Relaxed point defects in GaAlAsP (R3m)

Each is one defect in a periodic cell, named by the atoms that it adds and removes. Nearby atoms may have rearranged, and its site needn't be the most stable one. Unless it was free, the lattice is the bulk crystal's, which may come from another functional.

One interstitial F atom (Al12As12FGa12P12, charge +1), loosely relaxed in r2SCAN:
49
Lattice="-7.875 2.2733 -6.4316 -1.9688 -7.9566 -6.4316 -9.8438 1.1367 6.4316" pbc="T T T"
Al -9.821 -3.559 -9.782
As -7.84 -4.536 -8.858
As -11.854 -4.502 -8.827
Ga -15.738 -4.523 -6.419
Ga -11.823 -4.535 -6.36
Ga -7.875 -4.518 -6.408
Ga -3.965 -4.53 -6.4
Ga -5.911 -1.094 -6.411
Ga -9.921 -1.155 -6.266
P -9.83 -5.64 -5.655
P -15.764 -2.256 -5.654
P -7.885 -2.24 -5.668
P -9.834 1.167 -5.682
P -13.786 -5.668 -5.639
P -5.915 -5.666 -5.645
P -11.894 -2.272 -5.579
Al -13.766 -5.67 -3.279
Al -5.942 -5.661 -3.286
Al -9.763 -5.551 -3.293
Al -4.166 -2.266 -3.301
Al -15.759 -2.245 -3.301
Al -7.946 -2.176 -3.3
Al -13.769 1.168 -3.291
Al -9.843 1.172 -3.301
Al -5.848 1.157 -3.297
Al -11.882 -2.246 -3.221
As -7.845 0.087 -2.469
As -7.878 -6.802 -2.433
As -13.833 -3.401 -2.41
As -6.072 -3.403 -2.417
As -9.871 -3.313 -2.431
As -15.733 0.017 -2.435
As -11.814 0.043 -2.425
As -3.906 -0.026 -2.431
As -2.534 -3.761 -2.24
Ga -11.776 -6.798 0
Ga -9.829 -3.383 0.013
Ga -5.947 -3.374 0.035
Ga -11.811 0.032 0.031
Ga -3.943 0.02 0.018
Ga -7.836 0.057 -0.035
P -9.793 -1.085 0.7
P -11.813 -4.515 0.75
P -13.788 -1.122 0.781
P -5.905 -1.103 0.774
P -15.727 2.304 0.775
Al -9.509 -0.847 2.995
F -11.141 -1.234 3.562
As -9.744 1.318 3.993

One interstitial F atom (Al25As25FGa25P25, charge -1), relaxed in r2SCAN:
101
Lattice="-9.8438 -5.6833 6.4316 0 11.3666 6.4316 -9.8438 5.6833 -6.4316" pbc="T T T"
Ga -9.822 5.694 -6.383
Al -11.816 4.544 -3.304
Al -7.868 4.543 -3.293
Al -9.842 7.963 -3.292
As -13.787 3.407 -2.453
As -9.846 3.408 -2.456
As -11.816 6.82 -2.456
As -7.876 6.818 -2.46
As -5.907 3.421 -2.447
As -9.835 10.223 -2.448
Ga -3.963 0.011 0.037
Ga -13.786 3.405 0.001
Ga -9.849 3.405 -0.003
Ga -5.908 3.41 0.007
Ga -11.816 6.814 -0.003
Ga -7.872 6.82 -0.007
Ga -9.843 10.226 0.006
Ga -11.814 13.61 0.039
P -15.756 2.268 0.759
P -11.817 2.26 0.755
P -7.878 2.268 0.757
P -3.941 2.283 0.781
P -13.791 5.682 0.755
P -9.842 5.681 0.753
P -5.906 5.684 0.762
P -11.816 9.09 0.756
P -7.872 9.091 0.763
P -9.835 12.494 0.78
Al -13.747 -1.175 3.137
Al -9.885 -1.177 3.136
Al -5.917 -1.138 3.138
Al -15.749 2.272 3.126
Al -11.816 2.26 3.12
Al -7.886 2.268 3.125
Al -3.946 2.279 3.14
Al -1.973 5.632 3.126
Al -17.732 5.73 3.136
Al -13.792 5.686 3.12
Al -9.842 5.683 3.118
Al -5.904 5.721 3.133
Al -15.803 9.076 3.136
Al -11.822 9.085 3.124
Al -7.841 9.077 3.133
Al -3.752 9.199 3.095
Al -13.787 12.494 3.137
Al -9.843 12.493 3.14
Al -5.954 12.524 3.126
As -11.817 -2.408 3.924
As -11.818 4.542 3.919
As -17.835 8.019 3.922
As -5.823 8.006 3.933
As -7.878 -2.258 3.984
As -13.782 1.115 3.964
As -9.852 1.111 3.964
As -5.913 1.136 3.971
As -3.956 4.54 3.984
As -15.766 4.555 3.964
As -7.869 4.551 3.961
As -13.806 7.961 3.965
As -9.837 7.959 3.961
As -15.736 11.355 3.986
As -11.817 11.36 3.971
As -7.892 11.354 3.985
As -1.976 7.838 4.055
As -4.042 11.419 4.052
Ga -11.819 -2.289 6.376
Ga -7.881 -2.273 6.437
Ga -13.786 1.137 6.418
Ga -9.846 1.133 6.419
Ga -5.918 1.136 6.425
Ga -15.75 4.539 6.418
Ga -11.811 4.545 6.373
Ga -7.873 4.539 6.416
Ga -3.946 4.543 6.438
Ga -17.733 7.956 6.374
Ga -13.784 7.953 6.419
Ga -9.847 7.958 6.416
Ga -5.907 7.955 6.388
Ga -15.751 11.358 6.439
Ga -11.818 11.352 6.425
Ga -7.881 11.357 6.439
P -13.791 3.402 7.147
P -9.83 3.399 7.138
P -11.813 6.833 7.137
P -9.85 -3.398 7.212
P -11.817 -0.016 7.179
P -7.883 0 7.196
P -5.913 3.406 7.196
P -15.765 6.82 7.179
P -7.875 6.817 7.188
P -3.953 6.812 7.208
P -17.71 10.215 7.212
P -13.784 10.219 7.196
P -9.85 10.222 7.196
P -5.918 10.218 7.209
P -1.973 10.226 7.192
F -11.795 4.553 8.974
Al -10.074 3.544 9.511
Al -11.81 6.555 9.51
Al -7.832 6.843 9.565
As -9.74 5.743 10.499
